Relaxed structures from a DFT study of Br on O's site in HfO2 (P21/c)

They can include metastable forms and reference structures, such as a clean host or a free molecule. Learned potentials proposed many of the starting structures, and made any amorphous part.

A periodic cell (BrHf48O95, charge +2, net moment 1 μB), relaxed in HSE06:
144
Lattice="-4.2489 10.3633 -5.2169 4.2489 10.3633 5.2169 11.0918 -5.1816 -5.2374" pbc="T T T"
Hf 7.535 5.085 -8.879
O 6.116 6.457 -7.92
O 6.593 3.768 -7.699
O 6.616 9.05 -7.718
O 8.463 0.845 -7.023
O 3.337 6.036 -7.013
O 8.471 11.21 -7.038
O 8.38 5.876 -6.888
Hf 5.075 10.146 -6.758
Hf 5.029 4.967 -6.715
Hf 7.297 2.334 -6.279
Hf 2.186 7.574 -6.314
Hf 7.231 7.609 -6.262
O 9.031 3.455 -6.064
O 9.019 8.626 -6.075
O 9.07 -1.756 -6.041
O 3.891 3.448 -6.005
O 3.916 8.632 -6.026
O -1.21 8.655 -6.018
O 10.85 6.419 -5.366
O 10.997 -3.986 -5.331
O 5.732 1.242 -5.331
O 10.86 1.251 -5.348
O 5.709 6.434 -5.31
O 0.619 6.464 -5.333
O 5.713 11.601 -5.342
O 10.842 11.59 -5.346
O 0.638 11.679 -5.329
O 6.213 3.92 -5.114
O 1.1 9.14 -5.117
O 6.216 9.085 -5.111
O 7.997 12.051 -4.45
O 8.052 1.718 -4.418
O 2.918 6.917 -4.402
O 8.031 6.911 -4.43
O 2.914 12.13 -4.413
Hf -0.469 7.99 -4.152
Hf 9.764 7.984 -4.161
Hf 9.674 13.075 -4.161
Hf 9.763 -2.388 -4.136
Hf 4.644 2.798 -4.128
Hf 9.769 2.808 -4.149
Hf 4.634 7.974 -4.122
Hf 4.666 13.176 -4.14
Hf -0.101 13.305 -4.139
Hf 6.867 0.199 -3.711
Hf 12.027 0.246 -3.725
Hf 1.755 5.409 -3.706
Hf 6.868 5.387 -3.697
Hf 11.99 5.399 -3.714
Hf 1.797 10.581 -3.701
Hf 6.846 10.556 -3.689
Hf 11.979 10.561 -3.718
Hf 6.875 15.753 -3.714
Br -2.409 12.509 -3.468
O 8.585 -0.89 -3.439
O 3.46 4.3 -3.385
O 8.594 4.318 -3.441
O 3.496 9.511 -3.425
O 8.585 9.485 -3.437
O -1.667 9.555 -3.444
O 3.521 14.716 -3.437
O 8.6 14.659 -3.423
O 5.311 1.33 -2.726
O 10.425 1.341 -2.748
O 0.192 6.519 -2.726
O 5.288 6.501 -2.708
O 10.427 6.518 -2.747
O 0.258 11.733 -2.726
O 5.297 11.695 -2.724
O 10.409 11.667 -2.736
O 5.319 16.892 -2.736
O 5.793 -1.324 -2.507
O 5.782 3.842 -2.515
O 0.677 3.855 -2.517
O 10.903 3.853 -2.534
O 0.663 9.027 -2.518
O 5.786 9.018 -2.501
O 10.906 9.019 -2.525
O 5.806 14.202 -2.508
O 0.782 14.252 -2.497
O 7.617 0.855 -1.828
O 2.484 6.017 -1.78
O 7.613 6.049 -1.81
O 12.737 6.049 -1.826
O 2.508 11.209 -1.789
O 7.615 11.235 -1.822
O 2.543 16.439 -1.797
O 2.482 0.889 -1.714
Hf 4.218 -0.192 -1.52
Hf -0.906 4.984 -1.524
Hf 4.216 4.979 -1.53
Hf 9.342 4.981 -1.546
Hf -0.82 10.107 -1.506
Hf 9.331 10.139 -1.548
Hf 4.229 10.152 -1.514
Hf -0.886 15.348 -1.535
Hf 4.253 15.337 -1.534
Hf 1.288 2.443 -1.182
Hf 6.497 2.379 -1.143
Hf 11.517 2.369 -1.126
Hf 1.342 7.554 -1.09
Hf 6.446 7.565 -1.093
Hf 11.563 7.557 -1.107
Hf 1.356 12.738 -1.073
Hf 6.433 12.729 -1.085
Hf 1.333 17.914 -1.084
O 8.205 3.438 -0.845
O 13.244 3.434 -0.841
O 3.063 8.625 -0.825
O 8.164 8.651 -0.809
O 3.069 13.822 -0.824
O 3.075 3.394 -0.714
O 10.001 6.443 -0.128
O 4.876 6.463 -0.103
O 4.871 11.624 -0.108
O 0.277 3.919 0.105
O 10.48 3.922 0.091
O 5.498 4.02 0.057
O 0.25 9.104 0.093
O 5.363 9.124 0.12
O 10.489 9.101 0.089
O 0.241 14.271 0.096
O 5.361 14.307 0.105
O 0.169 19.369 0.105
O 12.325 6.879 0.781
O 2.045 6.97 0.819
O 7.203 6.958 0.8
O 2.065 12.098 0.806
O 7.168 12.086 0.826
O 2.051 17.286 0.823
Hf 3.801 7.996 1.083
Hf 8.925 8.012 1.079
Hf 3.784 13.178 1.061
Hf 6.079 5.483 1.536
Hf 6.005 10.575 1.538
O 2.808 4.508 1.709
O 2.632 9.519 1.793
O 7.733 9.519 1.822
O 2.623 14.69 1.798
O 4.482 6.558 2.519
O 4.44 11.724 2.494
O 4.926 9.054 2.739
Hf 3.337 10.131 3.685

A periodic cell (BrHf48O95, charge +3), relaxed in HSE06:
144
Lattice="-4.2489 10.3633 -5.2169 4.2489 10.3633 5.2169 11.0918 -5.1816 -5.2374" pbc="T T T"
Hf 7.293 5.42 -8.839
O 6.012 6.596 -7.893
O 6.6 3.871 -7.693
O 6.657 9.035 -7.739
O 8.432 5.941 -7.164
O 8.472 0.852 -7.02
O 3.319 6.022 -7.015
O 8.471 11.215 -7.038
Hf 5.091 10.161 -6.756
Hf 4.993 4.953 -6.672
Hf 7.31 2.38 -6.317
Hf 2.223 7.582 -6.339
Hf 7.294 7.565 -6.295
O 9.023 -1.718 -6.062
O 9.04 3.483 -6.129
O 3.928 8.635 -6.05
O 9.03 8.597 -6.058
O 3.869 3.451 -6.013
O -1.205 8.618 -5.954
O 5.745 1.258 -5.355
O 10.848 1.261 -5.362
O 0.695 11.691 -5.369
O 10.844 -3.9 -5.32
O 0.64 6.419 -5.338
O 5.728 6.424 -5.317
O 10.856 6.446 -5.325
O 5.716 11.607 -5.342
O 10.859 11.599 -5.331
O 1.12 9.1 -5.154
O 6.195 3.909 -5.106
O 6.229 9.077 -5.125
O 11.213 14.273 -5.082
Br -1.57 10.24 -4.782
O 8.057 1.756 -4.452
O 8.072 6.858 -4.477
O 2.922 6.894 -4.431
O 2.95 12.091 -4.407
O 8.004 12.07 -4.444
O -2.14 12.035 -4.303
Hf 9.715 -2.306 -4.172
Hf 4.65 2.778 -4.153
Hf 9.777 2.814 -4.162
Hf -0.311 7.761 -4.176
Hf 4.644 7.974 -4.133
Hf 9.758 7.999 -4.138
Hf 9.682 13.126 -4.145
Hf 4.671 13.176 -4.138
Hf -0.367 13.251 -4.113
Hf 6.9 0.232 -3.755
Hf 11.987 0.21 -3.709
Hf 1.827 5.338 -3.694
Hf 6.869 5.385 -3.699
Hf 12.001 5.402 -3.687
Hf 1.77 10.598 -3.728
Hf 6.845 10.561 -3.705
Hf 11.984 10.578 -3.691
Hf 6.865 15.768 -3.723
O 8.61 -0.812 -3.454
O 3.491 4.266 -3.388
O 8.596 4.31 -3.444
O 3.429 9.464 -3.414
O 8.574 9.482 -3.435
O 3.477 14.686 -3.407
O 8.621 14.721 -3.433
O 5.335 1.325 -2.765
O 10.419 1.347 -2.752
O 0.248 6.447 -2.719
O 5.296 6.508 -2.72
O 10.425 6.535 -2.735
O 0.154 11.692 -2.731
O 5.279 11.685 -2.724
O 10.421 11.716 -2.735
O 5.301 16.894 -2.73
O 0.408 9.014 -2.571
O 5.828 -1.318 -2.549
O 0.684 3.827 -2.508
O 5.793 3.839 -2.496
O 10.9 3.856 -2.53
O 5.757 9.027 -2.51
O 10.902 9.053 -2.526
O 0.694 14.222 -2.495
O 5.793 14.203 -2.522
O 2.586 1.013 -1.922
O 7.616 11.246 -1.853
O 7.62 0.877 -1.835
O 2.521 6.047 -1.807
O 12.721 6.049 -1.805
O 7.622 6.07 -1.834
O 2.446 11.2 -1.811
O 2.509 16.454 -1.761
Hf 4.338 -0.131 -1.651
Hf 4.232 15.309 -1.555
Hf -0.9 4.97 -1.527
Hf 4.241 4.973 -1.508
Hf 9.34 4.982 -1.55
Hf 4.195 10.143 -1.527
Hf 9.321 10.157 -1.546
Hf -0.914 15.314 -1.517
Hf -0.866 10.234 -1.412
Hf 1.319 2.426 -1.132
Hf 6.5 2.405 -1.105
Hf 11.527 2.374 -1.122
Hf 1.327 7.541 -1.079
Hf 6.437 7.564 -1.095
Hf 11.535 7.57 -1.109
Hf 6.413 12.707 -1.104
Hf 1.346 12.759 -1.076
Hf 1.246 17.887 -1.075
O 13.247 3.427 -0.845
O 8.184 3.483 -0.799
O 3.007 8.649 -0.804
O 8.142 8.668 -0.806
O 3.057 13.812 -0.82
O 3.034 3.479 -0.746
O 9.981 6.444 -0.131
O 4.871 6.455 -0.102
O 4.849 11.616 -0.11
O 0.253 3.92 0.101
O 10.485 3.93 0.091
O 5.387 3.971 0.118
O 0.249 9.129 0.105
O 5.33 9.107 0.111
O 10.471 9.115 0.075
O 0.234 14.285 0.115
O 5.358 14.281 0.098
O 7.201 12.027 0.737
O 2.061 6.901 0.79
O 7.192 6.909 0.789
O 12.274 6.937 0.795
O 2.063 12.103 0.812
O 2.047 17.406 0.913
Hf 3.783 7.985 1.081
Hf 8.91 7.988 1.056
Hf 3.788 13.165 1.078
Hf 6.031 5.436 1.532
Hf 6 10.584 1.515
O 2.614 4.293 1.813
O 2.624 9.5 1.813
O 7.711 9.458 1.844
O 2.641 14.721 1.774
O 4.43 6.515 2.513
O 4.441 11.69 2.515
O 4.934 9.026 2.768
Hf 3.323 10.133 3.697

A periodic cell (BrHf48O95, charge +5), relaxed in HSE06:
144
Lattice="-4.2489 10.3633 -5.2169 4.2489 10.3633 5.2169 11.0918 -5.1816 -5.2374" pbc="T T T"
Hf 7.322 5.286 -8.745
O 6.005 6.524 -7.868
O 6.657 9.017 -7.747
O 6.545 3.837 -7.639
O 8.519 6.206 -7.374
O 8.483 0.922 -7.073
O 8.483 11.221 -7.068
O 3.303 6.008 -7.001
Hf 5.098 10.153 -6.747
Hf 4.967 4.952 -6.64
Hf 7.291 2.379 -6.299
Hf 2.227 7.549 -6.318
Hf 7.281 7.571 -6.306
O 8.978 3.582 -6.074
O 9.045 -1.717 -6.034
O 3.841 3.444 -5.957
O 3.913 8.641 -6.032
O 8.982 8.65 -6.009
O -1.392 8.917 -5.903
O 5.75 1.263 -5.356
O 10.848 1.271 -5.356
O 10.858 6.438 -5.395
O 0.748 11.697 -5.408
O 5.723 6.43 -5.301
O 0.608 6.468 -5.331
O 5.713 11.615 -5.342
O 10.811 11.58 -5.347
O 11.046 -3.857 -5.229
O 1.035 9.101 -5.178
O 6.179 3.912 -5.083
O 6.221 9.083 -5.12
Br -1.66 10.42 -5.044
O 8.098 1.732 -4.482
O 8.107 6.785 -4.542
O 8.006 12.04 -4.461
O 2.928 6.89 -4.42
O 2.96 12.117 -4.407
Hf 9.793 2.837 -4.161
Hf 9.751 7.982 -4.153
Hf 9.736 -2.35 -4.143
Hf 4.641 2.785 -4.133
Hf -0.376 7.803 -4.086
Hf 4.657 7.973 -4.131
Hf 9.65 13.106 -4.14
Hf 4.685 13.186 -4.118
Hf -0.218 13.299 -4.107
Hf 6.96 0.226 -3.795
Hf 11.988 0.214 -3.705
Hf 1.81 5.368 -3.704
Hf 6.88 5.38 -3.696
Hf 12 5.398 -3.721
Hf 1.803 10.593 -3.74
Hf 6.843 10.555 -3.692
Hf 11.965 10.559 -3.719
Hf 6.87 15.759 -3.723
O 8.636 -0.835 -3.45
O -1.761 9.401 -3.475
O 8.571 4.266 -3.393
O 8.55 9.441 -3.402
O 3.449 9.472 -3.425
O 3.481 14.7 -3.39
O 8.598 14.684 -3.402
O 3.445 4.243 -3.34
O 5.374 1.317 -2.792
O 10.454 6.518 -2.756
O 0.143 11.693 -2.835
O 10.426 1.343 -2.75
O 0.226 6.479 -2.709
O 5.281 6.479 -2.703
O 5.285 11.683 -2.714
O 10.418 11.702 -2.749
O 5.31 16.897 -2.735
O 5.908 -1.345 -2.568
O 5.77 3.832 -2.485
O 0.63 3.889 -2.54
O 10.915 3.862 -2.535
O 0.58 9.02 -2.534
O 5.754 9.016 -2.505
O 10.904 9.042 -2.531
O 0.732 14.244 -2.498
O 5.789 14.199 -2.497
O 7.652 6.108 -1.862
O 7.627 0.869 -1.847
O 2.494 6.008 -1.784
O 12.775 6.084 -1.831
O 2.452 11.22 -1.838
O 7.616 11.261 -1.829
O 2.56 16.574 -1.824
Hf 4.545 -0.148 -1.69
Hf 9.359 4.991 -1.552
Hf 9.324 10.155 -1.552
O 2.531 0.838 -1.548
Hf -0.954 5.011 -1.522
Hf 4.236 4.988 -1.518
Hf 4.193 10.15 -1.536
Hf -0.875 10.199 -1.52
Hf -0.939 15.28 -1.526
Hf 4.237 15.342 -1.546
Hf 1.211 2.578 -1.186
Hf 6.561 2.421 -1.12
Hf 11.523 2.368 -1.128
Hf 1.337 7.555 -1.071
Hf 6.453 7.566 -1.105
Hf 11.558 7.571 -1.122
Hf 6.401 12.707 -1.077
Hf 1.349 12.753 -1.079
Hf 1.168 17.843 -1.084
O 13.252 3.44 -0.837
O 8.196 3.518 -0.772
O 3.031 8.645 -0.796
O 8.133 8.705 -0.77
O 3.033 13.861 -0.801
O 3.001 3.333 -0.669
O 4.885 6.469 -0.104
O 10.001 6.462 -0.137
O 4.847 11.607 -0.104
O 0.267 3.931 0.083
O 10.5 3.933 0.095
O 5.405 4.007 0.106
O 0.248 9.122 0.087
O 5.348 9.116 0.12
O 10.495 9.116 0.063
O 0.222 14.269 0.098
O 5.348 14.299 0.106
O 0.147 19.432 0.157
O 2.092 17.258 0.748
O 2.078 6.88 0.796
O 7.222 6.923 0.76
O 12.316 6.895 0.781
O 2.078 12.081 0.779
O 7.163 12.023 0.883
Hf 8.935 7.989 1.04
Hf 3.775 7.973 1.077
Hf 3.768 13.181 1.055
Hf 6.073 5.486 1.533
Hf 5.976 10.507 1.502
O 2.593 4.175 1.82
O 2.635 9.502 1.826
O 2.594 14.681 1.811
O 7.738 9.47 1.922
O 4.419 6.497 2.507
O 4.517 11.71 2.522
O 4.924 9.02 2.757
Hf 3.321 10.129 3.694

A periodic cell (BrHf48O95, charge -1), relaxed in HSE06:
144
Lattice="-4.2489 10.3633 -5.2169 4.2489 10.3633 5.2169 11.0918 -5.1816 -5.2374" pbc="T T T"
Hf 7.74 5.399 -8.929
O 6.167 6.513 -7.96
O 6.644 9.02 -7.752
O 6.656 3.862 -7.737
O 8.489 6.071 -7.061
O 8.408 11.244 -7.056
O 8.464 0.865 -7.036
O 3.351 6.024 -7.017
Hf 5.087 4.964 -6.753
Hf 5.085 10.135 -6.732
Hf 7.314 2.382 -6.3
Hf 2.192 7.543 -6.299
Hf 7.293 7.577 -6.346
O 9.027 8.676 -6.117
O 8.984 -1.716 -6.05
O 3.916 3.442 -6.045
O 9 3.493 -6.045
O -1.173 8.589 -6.05
O 3.896 8.594 -6.013
O 10.716 1.308 -5.407
O 5.74 6.44 -5.351
O 10.841 6.472 -5.375
O 0.688 11.519 -5.371
O 10.881 -3.927 -5.338
O 5.719 1.259 -5.349
O 0.619 6.417 -5.331
O 10.835 11.636 -5.331
O 5.725 11.611 -5.248
O 6.214 3.934 -5.128
O 1.112 9.065 -5.11
O 6.231 9.1 -5.11
O 8.048 6.931 -4.452
O 8.016 1.734 -4.416
O 2.915 6.918 -4.382
O -2.138 12.111 -4.408
O 2.906 12.091 -4.394
O 8.054 12.091 -4.43
Hf 9.77 -2.362 -4.165
Hf 9.766 7.998 -4.167
Hf -0.28 12.893 -4.242
Hf 4.655 2.803 -4.14
Hf 9.805 2.815 -4.121
Hf -0.453 7.964 -4.128
Hf 4.671 7.958 -4.146
Hf 4.644 13.151 -4.124
Hf 9.752 13.184 -4.145
Hf 6.877 0.216 -3.71
Hf 1.764 5.386 -3.691
Hf 6.892 5.398 -3.715
Hf 11.98 5.411 -3.715
Hf 1.829 10.492 -3.692
Hf 6.87 10.586 -3.703
Hf 11.988 10.588 -3.688
Hf 6.867 15.764 -3.704
Hf 11.59 0.495 -3.615
O 3.519 4.364 -3.466
O 8.606 9.514 -3.452
O 8.606 -0.849 -3.443
O 8.608 4.365 -3.422
O -1.62 9.501 -3.435
O 3.539 9.498 -3.426
O 3.458 14.673 -3.422
O 8.586 14.683 -3.426
O 5.28 1.322 -2.749
O 0.2 6.501 -2.727
O 5.305 6.496 -2.728
O 10.414 6.559 -2.749
O 0.25 11.62 -2.74
O 5.299 11.697 -2.69
O 10.411 11.715 -2.734
O 5.292 16.854 -2.733
O 5.772 -1.382 -2.525
O 10.012 1.451 -2.513
O 0.695 3.844 -2.512
O 5.82 3.835 -2.53
O 10.928 3.958 -2.482
O 0.686 9.005 -2.507
O 5.811 9.017 -2.504
O 10.898 9.047 -2.519
O 0.591 14.168 -2.502
O 5.775 14.198 -2.502
O 2.456 0.765 -1.775
O 7.509 0.752 -1.762
O 2.482 5.983 -1.751
O 7.609 6.059 -1.817
O 12.733 6.073 -1.819
O 2.514 11.2 -1.787
O 7.604 11.224 -1.803
O 2.47 16.382 -1.799
Hf 4.22 -0.265 -1.576
Hf 4.23 4.927 -1.536
Hf -0.891 4.955 -1.521
Hf 9.326 4.966 -1.54
Hf -0.9 10.132 -1.519
Hf 4.257 10.147 -1.513
Hf 9.332 10.153 -1.538
Hf 4.213 15.328 -1.535
Hf -0.893 15.407 -1.446
Hf 1.352 2.381 -1.11
Hf 6.484 2.358 -1.135
Hf 11.504 2.419 -1.102
Hf 6.435 7.549 -1.091
Hf 1.335 7.56 -1.065
Hf 11.542 7.566 -1.107
Hf 1.335 12.73 -1.095
Hf 6.438 12.741 -1.08
Hf 1.329 17.939 -1.09
O 3.212 3.206 -1.044
O 3.09 8.608 -0.866
O 8.172 3.43 -0.819
O 13.27 3.474 -0.831
O 8.164 8.63 -0.826
O 3.048 13.81 -0.821
O 4.901 6.422 -0.122
O 9.98 6.441 -0.128
O 4.866 11.619 -0.096
O 0.172 3.95 0.072
O 5.409 3.867 0.087
O 10.449 3.932 0.117
O 5.363 9.114 0.105
O 10.461 9.112 0.094
O 0.247 9.164 0.082
O 0.235 14.322 0.109
O 5.352 14.286 0.104
O 0.247 19.468 0.114
O 7.179 6.889 0.809
O 12.284 6.905 0.794
O 1.962 7.142 0.839
O 2.046 12.128 0.806
O 7.164 12.104 0.827
O 2.057 17.275 0.807
Hf 3.746 8.012 1.071
Hf 8.904 7.969 1.059
Hf 3.786 13.172 1.083
Br 2.754 4.702 1.169
Hf 5.989 5.385 1.519
Hf 5.996 10.57 1.527
O 7.725 9.488 1.766
O 2.661 9.597 1.774
O 2.619 14.685 1.796
O 4.443 6.558 2.53
O 4.449 11.725 2.507
O 4.915 9.042 2.723
Hf 3.351 10.166 3.696

A periodic cell (BrHf48O95, charge +4, net moment 1 μB), relaxed in HSE06:
144
Lattice="-4.2489 10.3633 -5.2169 4.2489 10.3633 5.2169 11.0918 -5.1816 -5.2374" pbc="T T T"
Hf 7.359 5.283 -8.76
O 6.023 6.521 -7.881
O 6.654 9.016 -7.744
O 6.562 3.84 -7.647
O 8.504 6.193 -7.304
O 8.464 0.899 -7.053
O 8.487 11.222 -7.07
O 3.309 6.014 -7.006
Hf 5.096 10.149 -6.75
Hf 4.976 4.955 -6.652
Hf 7.286 2.375 -6.293
Hf 2.221 7.553 -6.315
Hf 7.284 7.57 -6.302
O 8.984 3.558 -6.074
O -1.183 8.593 -6.113
O 9.047 -1.722 -6.043
O 3.852 3.445 -5.969
O 3.919 8.636 -6.036
O 8.985 8.656 -6.004
O 10.846 1.27 -5.362
O 10.852 6.439 -5.383
O 0.767 11.689 -5.402
O 5.741 1.26 -5.348
O 5.726 6.429 -5.305
O 0.614 6.464 -5.329
O 5.716 11.614 -5.347
O 10.818 11.58 -5.343
O 11.006 -3.864 -5.247
O 1.09 9.115 -5.151
O 6.181 3.911 -5.082
O 6.219 9.088 -5.115
Br -1.657 10.596 -5.044
O 8.083 1.732 -4.468
O 8.09 6.811 -4.509
O 8.006 12.042 -4.461
O 2.936 6.89 -4.423
O 2.97 12.112 -4.406
Hf 9.786 2.831 -4.161
Hf 9.736 -2.352 -4.145
Hf 4.636 2.783 -4.124
Hf -0.397 7.859 -4.124
Hf 4.659 7.973 -4.13
Hf 9.753 7.985 -4.149
Hf 9.66 13.106 -4.145
Hf 4.685 13.182 -4.124
Hf -0.247 13.273 -4.115
Hf 6.934 0.224 -3.776
Hf 11.992 0.211 -3.708
Hf 1.793 5.386 -3.709
Hf 6.874 5.38 -3.693
Hf 11.998 5.395 -3.716
Hf 1.81 10.593 -3.73
Hf 6.846 10.555 -3.693
Hf 11.959 10.569 -3.72
Hf 6.868 15.758 -3.721
O -1.725 9.492 -3.461
O 8.623 -0.841 -3.45
O 8.574 4.276 -3.402
O 3.464 9.474 -3.42
O 8.559 9.456 -3.407
O 3.488 14.7 -3.404
O 8.597 14.68 -3.404
O 3.44 4.253 -3.35
O 5.359 1.31 -2.776
O 10.428 1.338 -2.755
O 10.447 6.517 -2.75
O 0.172 11.705 -2.799
O 0.208 6.496 -2.728
O 5.282 6.483 -2.706
O 5.29 11.683 -2.715
O 10.409 11.704 -2.74
O 5.305 16.891 -2.734
O 5.881 -1.348 -2.554
O 5.765 3.832 -2.484
O 0.63 3.891 -2.541
O 10.91 3.856 -2.535
O 0.587 9.026 -2.531
O 5.765 9.012 -2.499
O 10.902 9.039 -2.529
O 0.718 14.239 -2.505
O 5.794 14.199 -2.502
O 7.634 0.87 -1.847
O 2.487 6.021 -1.795
O 7.636 6.084 -1.841
O 12.763 6.074 -1.826
O 2.468 11.216 -1.823
O 7.614 11.25 -1.822
O 2.526 16.491 -1.796
Hf 4.48 -0.182 -1.651
O 2.568 0.948 -1.661
Hf -0.953 5.016 -1.53
Hf 4.219 4.979 -1.517
Hf 9.355 4.986 -1.549
Hf 4.202 10.146 -1.53
Hf -0.883 10.198 -1.516
Hf 9.323 10.15 -1.547
Hf -0.927 15.288 -1.522
Hf 4.239 15.335 -1.544
Hf 1.209 2.567 -1.195
Hf 6.549 2.407 -1.124
Hf 11.525 2.365 -1.13
Hf 1.328 7.56 -1.083
Hf 6.447 7.559 -1.1
Hf 11.555 7.569 -1.119
Hf 1.342 12.745 -1.085
Hf 6.407 12.711 -1.079
Hf 1.213 17.865 -1.082
O 13.245 3.441 -0.838
O 8.197 3.504 -0.782
O 3.032 8.641 -0.797
O 8.145 8.671 -0.794
O 3.04 13.839 -0.815
O 2.994 3.38 -0.675
O 4.878 6.457 -0.105
O 9.996 6.457 -0.134
O 4.849 11.608 -0.104
O 0.264 3.929 0.088
O 10.499 3.932 0.092
O 5.392 3.988 0.112
O 0.246 9.119 0.092
O 5.348 9.114 0.125
O 10.49 9.114 0.069
O 0.229 14.269 0.098
O 5.344 14.301 0.102
O 0.134 19.426 0.16
O 2.078 6.877 0.792
O 7.202 6.933 0.787
O 12.309 6.898 0.783
O 2.07 12.083 0.785
O 2.058 17.298 0.801
O 7.153 12.051 0.856
Hf 8.925 7.992 1.045
Hf 3.775 7.975 1.08
Hf 3.762 13.181 1.052
Hf 6.061 5.464 1.532
Hf 5.983 10.529 1.504
O 2.585 4.167 1.827
O 2.635 9.499 1.828
O 7.757 9.52 1.843
O 2.596 14.694 1.796
O 4.427 6.511 2.507
O 4.489 11.718 2.519
O 4.937 9.043 2.769
Hf 3.325 10.132 3.706

A periodic cell (BrHf48O95, charge +3), relaxed in HSE06:
144
Lattice="-4.2489 10.3633 -5.2169 4.2489 10.3633 5.2169 11.0918 -5.1816 -5.2374" pbc="T T T"
Hf 7.363 5.285 -8.771
O 6.026 6.525 -7.888
O 6.575 3.832 -7.653
O 6.654 9.017 -7.745
O 8.487 6.181 -7.256
O 8.5 11.229 -7.073
O 8.453 0.887 -7.048
O 3.316 6.008 -7.012
Hf 5.094 10.142 -6.755
Hf 4.983 4.947 -6.659
Hf 7.282 2.366 -6.286
Hf 2.216 7.545 -6.32
Hf 7.293 7.574 -6.3
O 9.048 -1.721 -6.052
O 8.986 3.539 -6.072
O -1.101 8.497 -6.131
O 3.862 3.436 -5.976
O 3.924 8.625 -6.043
O 8.995 8.669 -6.002
O 10.844 1.272 -5.369
O 10.849 6.438 -5.371
O 5.729 11.608 -5.351
O 0.777 11.666 -5.39
O 10.975 -3.86 -5.261
O 5.735 1.251 -5.342
O 0.637 6.434 -5.328
O 5.734 6.422 -5.311
O 10.849 11.594 -5.347
O 6.182 3.904 -5.081
O 1.129 9.113 -5.136
O 6.219 9.089 -5.113
Br -1.638 10.789 -4.958
O 8.071 1.724 -4.456
O 8.083 6.829 -4.488
O 8.02 12.039 -4.461
O 2.948 6.883 -4.43
O 2.979 12.1 -4.407
Hf 9.78 2.82 -4.161
Hf -0.412 7.896 -4.19
Hf 9.688 13.099 -4.163
Hf 9.732 -2.349 -4.148
Hf 4.633 2.769 -4.111
Hf 4.661 7.968 -4.135
Hf 9.759 7.985 -4.15
Hf 4.687 13.171 -4.135
Hf -0.268 13.262 -4.117
Hf 6.902 0.218 -3.751
Hf 12.001 0.211 -3.711
Hf 1.781 5.393 -3.716
Hf 6.871 5.376 -3.694
Hf 12 5.389 -3.709
Hf 1.812 10.588 -3.722
Hf 6.852 10.553 -3.694
Hf 11.956 10.576 -3.729
Hf 6.873 15.749 -3.723
O 8.609 -0.848 -3.446
O 3.439 4.253 -3.357
O 8.58 4.283 -3.412
O 3.475 9.471 -3.421
O 8.565 9.456 -3.405
O -1.707 9.56 -3.443
O 3.505 14.692 -3.427
O 8.611 14.678 -3.414
O 5.338 1.295 -2.758
O 10.433 1.332 -2.758
O 0.188 11.712 -2.772
O 0.201 6.507 -2.744
O 5.287 6.483 -2.713
O 10.446 6.513 -2.745
O 5.296 11.676 -2.719
O 10.403 11.697 -2.737
O 5.305 16.875 -2.736
O 5.851 -1.356 -2.543
O 5.765 3.828 -2.485
O 10.909 3.848 -2.535
O 0.628 3.895 -2.547
O 0.59 9.035 -2.533
O 5.774 9.006 -2.498
O 10.903 9.035 -2.529
O 0.71 14.228 -2.509
O 5.805 14.188 -2.511
O 7.642 0.866 -1.846
O 2.488 6.033 -1.809
O 7.628 6.066 -1.828
O 12.762 6.064 -1.821
O 2.477 11.206 -1.814
O 7.614 11.238 -1.819
O 2.488 16.368 -1.779
O 2.58 1.023 -1.677
Hf 4.382 -0.261 -1.6
Hf -0.951 5.026 -1.543
Hf 4.211 4.972 -1.52
Hf 9.351 4.975 -1.546
Hf 4.207 10.136 -1.53
Hf 9.323 10.141 -1.542
Hf -0.886 10.191 -1.506
Hf -0.899 15.312 -1.518
Hf 4.24 15.319 -1.548
Hf 1.203 2.57 -1.198
Hf 6.528 2.382 -1.127
Hf 11.534 2.362 -1.13
Hf 6.444 7.55 -1.096
Hf 1.32 7.563 -1.102
Hf 11.555 7.564 -1.117
Hf 1.34 12.736 -1.089
Hf 6.412 12.709 -1.081
Hf 1.343 17.902 -1.089
O 13.25 3.443 -0.838
O 8.199 3.48 -0.799
O 3.034 8.634 -0.802
O 8.149 8.653 -0.796
O 3.058 13.798 -0.83
O 2.984 3.427 -0.677
O 4.877 6.446 -0.114
O 9.992 6.448 -0.131
O 4.851 11.599 -0.105
O 0.26 3.935 0.09
O 10.503 3.926 0.086
O 5.387 3.967 0.111
O 0.244 9.116 0.095
O 5.348 9.108 0.123
O 10.484 9.106 0.076
O 0.238 14.27 0.097
O 5.347 14.285 0.099
O 0.155 19.441 0.151
O 2.079 6.874 0.783
O 7.189 6.934 0.807
O 12.304 6.899 0.782
O 2.065 12.079 0.791
O 7.149 12.056 0.844
O 2.051 17.318 0.832
Hf 3.76 13.177 1.047
Hf 3.781 7.967 1.082
Hf 8.915 7.986 1.058
Hf 6.057 5.438 1.532
Hf 5.977 10.537 1.501
O 2.585 4.171 1.834
O 2.638 9.491 1.828
O 7.741 9.529 1.82
O 2.598 14.701 1.778
O 4.449 6.523 2.497
O 4.477 11.724 2.515
O 4.954 9.059 2.766
Hf 3.341 10.128 3.709
